Relaxed crystal structures

La16Ni8O33 (I-4), relaxed in r2SCAN:
{"group": "I-4", "cell": {"a": 7.75, "c": 25.203}, "sites": [["La", "8g", 0.0018, 0.2559, 0.4443], ["La", "8g", 0.0073, 0.2447, 0.306], ["La", "8g", 0.0044, 0.2491, 0.8069], ["La", "8g", 0.01, 0.7551, 0.9466], ["Ni", "8g", 0.0005, 0.7471, 0.1258], ["Ni", "8g", 0.0011, 0.2509, 0.6237], ["O", "2a", 0, 0, 0], ["O", "4e", 0, 0, 0.1204], ["O", "4e", 0, 0, 0.3723], ["O", "4f", 0, 0.5, 0.1374], ["O", "4f", 0, 0.5, 0.6267], ["O", "8g", 0.0143, 0.3068, 0.0417], ["O", "8g", 0.025, 0.2476, 0.5384], ["O", "8g", 0.0237, 0.748, 0.7131], ["O", "8g", 0.0223, 0.7661, 0.2134], ["O", "8g", 0.2461, 0.2539, 0.8801], ["O", "8g", 0.2526, 0.2501, 0.1309]]}

KLaNi4As4 (P4/mmm), relaxed in r2SCAN:
{"group": "P4/mmm", "cell": {"a": 4.015, "c": 11.723}, "sites": [["La", "1a", 0, 0, 0], ["K", "1d", 0.5, 0.5, 0.5], ["Ni", "4i", 0, 0.5, 0.2317], ["As", "2h", 0.5, 0.5, 0.1289], ["As", "2g", 0, 0, 0.3309]]}

KLaNi4Si4 (P4/mmm), relaxed in r2SCAN:
{"group": "P4/mmm", "cell": {"a": 4.071, "c": 10.707}, "sites": [["La", "1a", 0, 0, 0], ["K", "1d", 0.5, 0.5, 0.5], ["Ni", "4i", 0, 0.5, 0.2278], ["Si", "2h", 0.5, 0.5, 0.1257], ["Si", "2g", 0, 0, 0.3185]]}

CsLa2Ni4As4O2 (I4/mmm), relaxed in r2SCAN:
{"group": "I4/mmm", "cell": {"a": 4.086, "c": 30.525}, "sites": [["Cs", "2a", 0, 0, 0], ["La", "4e", 0.5, 0.5, 0.2101], ["Ni", "8g", 0, 0.5, 0.1137], ["As", "4e", 0.5, 0.5, 0.0777], ["As", "4e", 0, 0, 0.1503], ["O", "4d", 0, 0.5, 0.25]]}

CsLaCo2Ni2As4 (P-4m2), relaxed in r2SCAN:
{"group": "P-4m2", "cell": {"a": 3.93, "c": 13.055}, "sites": [["La", "1a", 0, 0, 0], ["Cs", "1c", 0.5, 0.5, 0.5], ["Co", "2g", 0, 0.5, 0.2196], ["Ni", "2g", 0, 0.5, 0.7815], ["As", "2f", 0.5, 0.5, 0.1213], ["As", "2e", 0, 0, 0.3151]]}

CsLa3Ni8Ge6As2 (P4/mmm), relaxed in r2SCAN:
{"group": "P4/mmm", "cell": {"a": 4.165, "c": 21.786}, "sites": [["La", "1a", 0, 0, 0], ["La", "2h", 0.5, 0.5, 0.2268], ["Cs", "1b", 0, 0, 0.5], ["Ni", "4i", 0, 0.5, 0.1143], ["Ni", "4i", 0, 0.5, 0.3425], ["Ge", "2h", 0.5, 0.5, 0.0616], ["Ge", "2g", 0, 0, 0.1664], ["Ge", "2g", 0, 0, 0.2908], ["As", "2h", 0.5, 0.5, 0.3897]]}

CsLa3Ni8Ge8 (P4/mmm), relaxed in r2SCAN:
{"group": "P4/mmm", "cell": {"a": 4.16, "c": 21.965}, "sites": [["La", "1a", 0, 0, 0], ["La", "2h", 0.5, 0.5, 0.2251], ["Cs", "1b", 0, 0, 0.5], ["Ni", "4i", 0, 0.5, 0.1139], ["Ni", "4i", 0, 0.5, 0.3409], ["Ge", "2h", 0.5, 0.5, 0.0611], ["Ge", "2g", 0, 0, 0.1658], ["Ge", "2g", 0, 0, 0.2909], ["Ge", "2h", 0.5, 0.5, 0.3881]]}

CsLa3Ni8Ge8 (P2/c), relaxed in r2SCAN:
{"group": "P2/c", "cell": {"a": 21.79, "b": 4.213, "c": 8.333, "beta": 92.15}, "sites": [["Cs", "2a", 0, 0, 0], ["La", "2d", 0.5, 0, 0], ["La", "4g", 0.2753, 0.4947, 0.238], ["Ni", "4g", 0.1587, 0.099, 0.221], ["Ni", "4g", 0.1591, 0.4123, 0.5131], ["Ni", "4g", 0.3856, 0.4673, 0.4825], ["Ni", "4g", 0.3862, 0.0291, 0.7535], ["Ge", "4g", 0.1176, 0.4053, 0.7669], ["Ge", "4g", 0.2032, 0.0733, 0.9714], ["Ge", "4g", 0.3355, 0.0253, 0.9969], ["Ge", "4g", 0.4383, 0.4791, 0.2398]]}

CsLa5Ni12Ge12 (P2/c), relaxed in r2SCAN:
{"group": "P2/c", "cell": {"a": 31.646, "b": 4.206, "c": 8.354, "beta": 91.78}, "sites": [["Cs", "2a", 0, 0, 0], ["La", "2f", 0.5, 0.4985, 0.25], ["La", "4g", 0.1893, 0.4949, 0.2334], ["La", "4g", 0.3435, 0.0014, 0.9901], ["Ni", "4g", 0.1093, 0.0971, 0.2181], ["Ni", "4g", 0.1094, 0.4133, 0.5109], ["Ni", "4g", 0.2651, 0.4675, 0.4733], ["Ni", "4g", 0.2655, 0.0286, 0.7483], ["Ni", "4g", 0.422, 0.5264, 0.5057], ["Ni", "4g", 0.4215, 0.0298, 0.7345], ["Ge", "4g", 0.081, 0.407, 0.7651], ["Ge", "4g", 0.1399, 0.0724, 0.9682], ["Ge", "4g", 0.2306, 0.0254, 0.992], ["Ge", "4g", 0.3011, 0.4787, 0.2303], ["Ge", "4g", 0.3865, 0.4783, 0.2496], ["Ge", "4g", 0.4569, -0.0184, 0.9906]]}

CsLa5Ni12Ge12 (P2/c), relaxed in r2SCAN:
{"group": "P2/c", "cell": {"a": 32.053, "b": 4.206, "c": 8.354, "beta": 99.29}, "sites": [["Cs", "2e", 0, -0.0027, 0.25], ["La", "2f", 0.5, 0.4985, 0.25], ["La", "4g", 0.1893, 0.4947, 0.0777], ["La", "4g", 0.3436, 0.0014, 0.9117], ["Ni", "4g", 0.1093, 0.0968, 0.0223], ["Ni", "4g", 0.1095, 0.4135, 0.3152], ["Ni", "4g", 0.2651, 0.4664, 0.3557], ["Ni", "4g", 0.2655, 0.0291, 0.6308], ["Ni", "4g", 0.422, 0.5273, 0.4672], ["Ni", "4g", 0.4215, 0.0305, 0.6947], ["Ge", "4g", 0.0811, 0.4072, 0.5551], ["Ge", "4g", 0.14, 0.0721, 0.7877], ["Ge", "4g", 0.2306, 0.0263, 0.857], ["Ge", "4g", 0.3011, 0.4783, 0.1307], ["Ge", "4g", 0.3865, 0.4778, 0.193], ["Ge", "4g", 0.4569, 0.9809, 0.9687]]}

CsLa5Ni12Ge12 (P4/mmm), relaxed in r2SCAN:
{"group": "P4/mmm", "cell": {"a": 4.19, "c": 31.417}, "sites": [["La", "1a", 0, 0, 0], ["La", "2h", 0.5, 0.5, 0.1572], ["La", "2g", 0, 0, 0.3132], ["Cs", "1d", 0.5, 0.5, 0.5], ["Ni", "4i", 0, 0.5, 0.0786], ["Ni", "4i", 0, 0.5, 0.2355], ["Ni", "2h", 0.5, 0.5, 0.3518], ["Ni", "2g", 0, 0, 0.4232], ["Ge", "2h", 0.5, 0.5, 0.043], ["Ge", "2g", 0, 0, 0.1144], ["Ge", "2g", 0, 0, 0.2002], ["Ge", "2h", 0.5, 0.5, 0.2743], ["Ge", "4i", 0, 0.5, 0.3922]]}
